Relaxed structures from a DFT study of one Nb atom on free-standing pristine monolayer 1T-HfS2

They can include metastable forms and reference structures, such as a clean host or a free molecule. Learned potentials proposed many of the starting structures, and made any amorphous part.

A slab (Hf16NbS32, net moment 3 μB), relaxed in r2SCAN+rVV10:
49
Lattice="14.5334 0 0 -7.2667 12.5863 0 0 0 17" pbc="T T F"
S 6.374 12.073 6.589
S 0.89 2.628 6.667
S 4.557 2.633 6.65
S 8.179 2.639 6.661
S 11.826 2.624 6.695
S -0.908 5.772 6.71
S 2.718 5.774 6.685
S 6.373 5.767 6.661
S 9.995 5.773 6.707
S -2.724 8.917 6.709
S 0.902 8.913 6.709
S 4.542 8.914 6.671
S 8.184 8.933 6.695
S -4.548 12.045 6.667
S -0.909 12.056 6.686
S 2.723 12.066 6.671
Hf 2.73 1.578 8.033
Hf 4.546 11.017 8.017
Hf 13.629 1.486 8.149
Hf 6.345 1.563 8.118
Hf 9.965 1.611 8.057
Hf -2.714 4.703 8.127
Hf 0.902 4.681 8.123
Hf 4.525 4.718 8.118
Hf 8.182 4.727 8.137
Hf 6.375 7.828 8.057
Hf -4.553 7.888 8.126
Hf 2.71 7.852 8.139
Hf -2.764 11.03 8.124
Hf 0.887 11.011 8.139
Hf -0.92 7.862 8.159
Hf 8.099 11.064 8.151
S 4.547 0.541 9.549
S 8.174 0.538 9.543
S 2.741 3.67 9.548
S 6.357 3.672 9.546
S 4.551 6.813 9.543
S 2.769 9.991 9.54
S 11.705 0.54 9.629
S 1.058 0.613 9.624
S -0.905 3.63 9.579
S 9.988 3.658 9.567
S -2.737 6.813 9.573
S 0.915 6.811 9.572
S 8.16 6.825 9.567
S 6.317 9.868 9.628
S -4.578 9.991 9.579
S -0.913 9.977 9.572
Nb 6.401 12.086 10.411

A slab (Hf16NbS32, net moment 3 μB), relaxed in r2SCAN+rVV10:
49
Lattice="14.5334 0 0 -7.2667 12.5863 0 0 0 17" pbc="T T F"
S 8.179 8.854 6.518
S -4.484 12.092 6.52
S 6.312 12.09 6.508
S 0.908 2.624 6.591
S 4.587 2.633 6.582
S 8.185 2.62 6.64
S 11.764 2.636 6.596
S 6.373 5.722 6.588
S 9.983 5.732 6.582
S -0.916 5.765 6.601
S 2.73 5.767 6.584
S -2.722 8.914 6.601
S 0.908 8.923 6.597
S 4.542 8.916 6.59
S -0.881 12.089 6.578
S 2.69 12.096 6.598
Hf -6.358 11.014 7.815
Hf 6.363 7.809 7.948
Hf 4.491 11.051 7.948
Hf 2.777 1.597 7.951
Hf 13.568 1.601 7.951
Hf 0.91 4.728 8.033
Hf 9.982 7.81 7.966
Hf -0.912 7.87 8.032
Hf 2.719 7.864 8.036
Hf -2.683 11.051 7.966
Hf 6.366 1.583 8.083
Hf 9.968 1.585 8.1
Hf -2.716 4.733 8.058
Hf 4.529 4.724 8.054
Hf 8.169 4.706 8.088
Hf 0.898 10.999 8.056
S 4.51 0.513 9.463
S 8.17 0.517 9.518
S 11.84 0.505 9.463
S 0.925 0.591 9.468
S -0.91 3.652 9.47
S 2.719 3.659 9.458
S 6.347 3.676 9.522
S 9.995 3.678 9.517
S -2.738 6.829 9.47
S 0.906 6.818 9.471
S 4.55 6.827 9.46
S 8.168 6.852 9.464
S -4.503 9.948 9.485
S 6.3 9.917 9.464
S -0.924 9.968 9.467
S 2.739 9.975 9.469
Nb 8.15 11.021 10.492

A slab (Hf16NbS32, net moment 3 μB), relaxed in r2SCAN+rVV10:
49
Lattice="14.5334 0 0 -7.2667 12.5863 0 0 0 17" pbc="T T F"
S 0.815 2.639 6.52
S 4.555 2.638 6.519
S -4.581 11.989 6.508
S 8.169 2.64 6.586
S 11.737 2.639 6.585
S -0.984 5.761 6.58
S 2.686 5.754 6.601
S 6.356 5.761 6.581
S 9.952 5.761 6.642
S -2.776 8.85 6.599
S 0.862 8.893 6.599
S 4.51 8.893 6.6
S 8.147 8.851 6.599
S -0.947 12.043 6.591
S 2.686 12.048 6.585
S 6.318 12.043 6.591
Hf 2.686 1.554 7.817
Hf 6.365 1.588 7.948
Hf 13.541 1.588 7.949
Hf -2.771 10.932 7.95
Hf 0.817 4.721 7.966
Hf 4.556 4.721 7.966
Hf 2.686 7.846 8.032
Hf 8.143 10.932 7.951
Hf 0.876 10.994 8.036
Hf 4.497 10.994 8.036
Hf 9.953 1.544 8.054
Hf 8.149 4.703 8.087
Hf 11.757 4.703 8.086
Hf -0.93 7.849 8.058
Hf 6.302 7.849 8.059
Hf 9.953 7.82 8.102
S 0.801 0.486 9.466
S 4.572 0.484 9.465
S 8.122 0.509 9.459
S 11.783 0.508 9.459
S -0.921 3.631 9.464
S 6.292 3.631 9.464
S 9.953 3.641 9.522
S 2.684 3.692 9.485
S -2.755 6.799 9.518
S 0.874 6.783 9.468
S 4.498 6.782 9.469
S 8.128 6.799 9.518
S 2.686 9.943 9.472
S -4.58 9.985 9.465
S -0.964 9.953 9.47
S 6.336 9.953 9.471
Nb 2.688 1.528 10.492

A slab (Hf16NbS32, net moment 3 μB), relaxed in r2SCAN+rVV10:
49
Lattice="14.5334 0 0 -7.2667 12.5863 0 0 0 17" pbc="T T F"
S -4.629 11.659 6.292
S 8.133 8.227 6.474
S -2.689 8.679 6.709
S 0.931 8.94 6.915
S 4.54 8.975 6.92
S -0.861 12.203 6.852
S 6.334 5.533 7.066
S 10.022 5.517 7.067
S 2.82 12.149 7.06
S 8.193 2.562 7.166
S -0.839 5.608 7.18
S 2.702 5.719 7.19
S 6.566 12.404 7.297
S 11.976 2.568 7.393
S 4.331 2.686 7.461
Hf 7.981 10.396 7.476
S 1.169 2.471 7.741
Hf -2.822 10.93 7.82
Hf 9.977 7.733 8.21
Hf 6.307 7.727 8.3
Hf -0.928 7.899 8.33
Hf 0.863 11.032 8.346
Hf 2.724 7.918 8.395
Hf 6.33 1.576 8.505
Hf 4.565 11.013 8.495
Nb -5.452 12.585 8.5
Hf 8.173 4.671 8.604
Hf 10.032 1.557 8.653
Hf 11.824 4.691 8.671
Hf 4.59 4.86 8.699
Hf 0.918 4.858 8.79
Hf -0.815 1.66 9.18
S -4.808 10.118 9.258
Hf 2.912 2.19 9.522
S 6.564 9.901 9.538
S -1.08 10.022 9.608
S 4.331 0.184 9.703
S 8.194 6.869 9.81
S -2.798 6.98 9.821
S 2.703 10.027 9.833
S 8.076 0.439 9.939
S 0.875 7.072 9.933
S 4.562 7.054 9.932
S 11.757 0.385 10.147
S 6.357 3.613 10.079
S 9.964 3.648 10.085
S -0.948 3.909 10.291
S 2.765 4.359 10.526
S 0.99 0.929 10.708

A slab (Hf16NbS32, net moment 3 μB), relaxed in r2SCAN+rVV10:
49
Lattice="14.5334 0 0 -7.2667 12.5863 0 0 0 17" pbc="T T F"
S 8.172 2.623 6.813
S 11.806 2.623 6.811
S 9.989 5.77 6.813
S 0.928 2.657 6.907
S 4.519 2.657 6.909
S -0.888 5.782 6.852
S 2.723 5.774 6.914
S 6.334 5.782 6.854
S -2.687 8.917 6.908
S 0.91 8.914 6.912
S 4.536 8.914 6.913
S 8.133 8.916 6.907
S -0.892 12.027 6.908
S 2.723 12.037 6.853
S 6.338 12.027 6.908
S -4.544 12.063 7.569
Hf 6.407 1.602 8.277
Hf 9.989 1.58 8.275
Hf 13.573 1.605 8.274
Hf 8.177 4.718 8.276
Hf 11.801 4.718 8.275
Hf 0.878 4.766 8.345
Hf 4.567 4.764 8.347
Hf -0.887 7.822 8.345
Hf 6.332 7.82 8.346
Hf 9.991 7.81 8.276
Hf 2.724 7.868 8.319
Hf 0.957 11.015 8.345
Hf 4.487 11.017 8.345
Hf 2.722 1.825 8.415
Hf -2.511 10.889 8.417
Hf 7.956 10.887 8.413
S 8.204 0.553 9.741
S 11.776 0.554 9.74
S -0.951 3.684 9.74
S 6.396 3.683 9.741
S 9.99 3.672 9.721
S -2.736 6.777 9.741
S 8.183 6.778 9.741
S 0.915 6.823 9.798
S 4.532 6.823 9.799
S 2.723 9.956 9.797
S 0.699 0.646 9.897
S 4.746 0.642 9.897
S 2.723 3.768 9.9
S -4.542 9.728 9.895
S -0.826 9.916 9.901
S 6.274 9.918 9.899
Nb -4.546 12.064 10.189

A slab (Hf16NbS32, net moment 3 μB), relaxed in r2SCAN+rVV10:
49
Lattice="14.5334 0 0 -7.2667 12.5863 0 0 0 17" pbc="T T F"
S -4.237 12.337 6.291
S 5.116 3.003 6.474
S -0.687 12.149 6.708
S 2.672 5.741 6.92
S -2.825 8.803 6.853
S 0.898 8.883 6.914
S 8.408 2.723 7.068
S -0.938 5.643 7.06
S 6.55 5.908 7.068
S 10.052 5.784 7.168
S 4.574 8.96 7.19
S 2.899 12.083 7.18
S 0.715 2.271 7.296
S 11.939 2.505 7.392
Hf 3.162 2.048 7.475
S 8.013 9.066 7.465
S 6.62 11.911 7.743
Hf -2.701 11.139 7.82
Hf 6.468 1.653 8.21
Hf 4.635 4.834 8.3
Hf -0.948 7.895 8.346
Hf 0.871 11.014 8.328
Hf 2.68 7.843 8.395
Nb 1.813 0.002 8.499
Hf 0.921 4.7 8.492
Hf 9.975 7.889 8.506
Hf 8.216 4.747 8.606
Hf 10.025 1.574 8.671
Hf -2.69 4.692 8.653
Hf 6.26 7.755 8.701
Hf 4.429 10.937 8.79
Hf 13.598 1.45 9.18
S 4.275 0.678 9.257
S 2.881 3.523 9.537
Hf 7.733 10.542 9.526
S -1.043 10.084 9.607
S -4.352 10.318 9.703
S 7.997 0.506 9.82
S 6.322 3.628 9.811
S 0.843 6.805 9.832
S 4.346 6.681 9.933
S -2.7 6.946 9.94
S 2.488 9.866 9.932
S 9.998 3.705 10.086
S -0.812 3.785 10.146
S 8.224 6.848 10.081
S 11.583 0.44 10.291
S 5.779 9.586 10.527
S 0.6 0.252 10.709

A slab (Hf16NbS32, net moment 3 μB), relaxed in r2SCAN+rVV10:
49
Lattice="14.5334 0 0 -7.2667 12.5863 0 0 0 17" pbc="T T F"
S 11.587 2.743 6.416
S 8.164 8.664 6.405
S 9.935 5.734 6.548
S 8.088 2.58 6.63
S 6.275 5.714 6.628
S -0.906 5.761 6.59
S -2.731 8.923 6.583
S 0.937 8.934 6.624
S 4.499 8.908 6.601
S 2.698 12.035 6.602
S -0.907 12.068 6.649
S 1.047 2.622 6.703
S 2.728 5.769 6.653
S -4.476 12.188 6.697
S 4.412 2.551 6.85
S 6.447 12.118 6.898
Hf -1.057 1.892 7.681
Hf -6.16 10.728 7.67
Hf 9.957 1.565 8.024
Hf 8.112 4.686 8.036
Hf 11.724 4.769 8.013
Hf 6.333 7.843 8.015
Hf 9.992 7.771 8.001
Hf -0.903 7.874 7.964
Hf 6.299 1.569 8.131
Hf 4.504 4.674 8.133
Hf 0.909 4.766 8.089
Hf 2.73 7.856 8.084
Hf -2.689 10.998 8.081
Hf 0.898 11.027 8.082
Hf 4.467 10.973 8.074
Hf 2.546 1.472 8.512
S 11.858 0.622 9.397
S -0.985 3.661 9.416
S -4.592 9.906 9.404
S 6.467 9.958 9.39
S 8.2 0.52 9.523
S 9.972 3.678 9.458
S -2.73 6.821 9.45
S 0.868 6.85 9.497
S 4.551 6.846 9.521
S 8.17 6.803 9.451
S -0.905 9.92 9.493
S 2.735 9.972 9.55
Nb 6.922 12.385 9.521
S 4.601 0.413 9.614
S 6.366 3.677 9.557
S 2.657 3.78 9.618
S 1.41 0.811 10.595

A slab (Hf16NbS32, net moment 3 μB), relaxed in r2SCAN+rVV10:
49
Lattice="14.5334 0 0 -7.2667 12.5863 0 0 0 17" pbc="T T F"
S 6.455 11.657 6.292
S 8.231 8.223 6.474
S 4.519 8.675 6.709
S 0.898 8.936 6.914
S -2.71 8.97 6.919
S 2.69 12.2 6.853
S 6.342 5.513 7.068
S 10.028 5.53 7.069
S -0.99 12.146 7.059
S 8.17 2.559 7.167
S 2.669 5.604 7.179
S -0.873 5.714 7.188
S -4.737 12.401 7.295
S 4.387 2.563 7.392
S 12.032 2.682 7.463
Hf 8.378 10.393 7.473
S 0.658 2.467 7.742
Hf 4.65 10.925 7.819
Hf 6.385 7.727 8.211
Hf 10.058 7.725 8.3
Hf 2.757 7.893 8.329
Hf 0.965 11.028 8.346
Hf -0.893 7.913 8.394
Nb 0.016 0 8.499
Hf 10.032 1.573 8.506
Hf -2.737 11.009 8.492
Hf 8.191 4.668 8.606
Hf 6.33 1.553 8.654
Hf 4.538 4.685 8.671
Hf -2.759 4.856 8.699
Hf 0.91 4.851 8.789
Hf 2.644 1.655 9.179
S 6.637 10.114 9.257
Hf -1.083 2.188 9.526
S -4.737 9.899 9.535
S 2.909 10.017 9.606
S 12.032 0.18 9.702
S 8.169 6.866 9.811
S 4.627 6.977 9.82
S -0.874 10.023 9.832
S 8.286 0.435 9.939
S -2.733 7.051 9.933
S 0.955 7.068 9.932
S 4.605 0.38 10.146
S 6.397 3.644 10.085
S 10.006 3.61 10.08
S 2.777 3.906 10.291
S -0.934 4.358 10.526
S 0.84 0.924 10.708

A slab (Hf16NbS32, net moment 3 μB), relaxed in r2SCAN+rVV10:
49
Lattice="14.5334 0 0 -7.2667 12.5863 0 0 0 17" pbc="T T F"
S 4.765 2.742 6.41
S 8.183 8.662 6.41
S 8.263 2.58 6.632
S 6.415 5.735 6.551
S 10.072 5.713 6.632
S 2.722 5.76 6.591
S -2.684 8.904 6.599
S 0.879 8.932 6.625
S 4.547 8.922 6.59
S -0.879 12.032 6.599
S 0.768 2.619 6.703
S -0.912 5.766 6.655
S 2.725 12.067 6.654
S 6.291 12.185 6.703
S 11.935 2.549 6.854
S -4.635 12.116 6.898
Hf 2.875 1.891 7.675
Hf 7.976 10.723 7.675
Hf 6.392 1.564 8.019
Hf 8.236 4.685 8.041
Hf 4.626 4.769 8.01
Hf -4.517 7.843 8.019
Hf 6.358 7.769 8.01
Hf 2.717 7.871 7.967
Hf 10.049 1.567 8.137
Hf -2.691 4.673 8.136
Hf 0.906 4.762 8.09
Hf -0.916 7.853 8.084
Hf -2.653 10.971 8.068
Hf 0.916 11.025 8.084
Hf 4.504 10.994 8.088
Hf -0.734 1.473 8.511
S 4.492 0.621 9.39
S 2.801 3.658 9.412
S 6.407 9.904 9.412
S -4.65 9.959 9.39
S 8.147 0.519 9.524
S 6.376 3.674 9.457
S -2.734 6.845 9.525
S 0.946 6.847 9.498
S 4.544 6.816 9.453
S 8.181 6.801 9.457
S 2.718 9.917 9.497
S -0.922 9.972 9.548
Nb -5.103 12.386 9.517
S 11.748 0.412 9.619
S 9.982 3.677 9.562
S -0.842 3.779 9.619
S 0.409 0.813 10.59
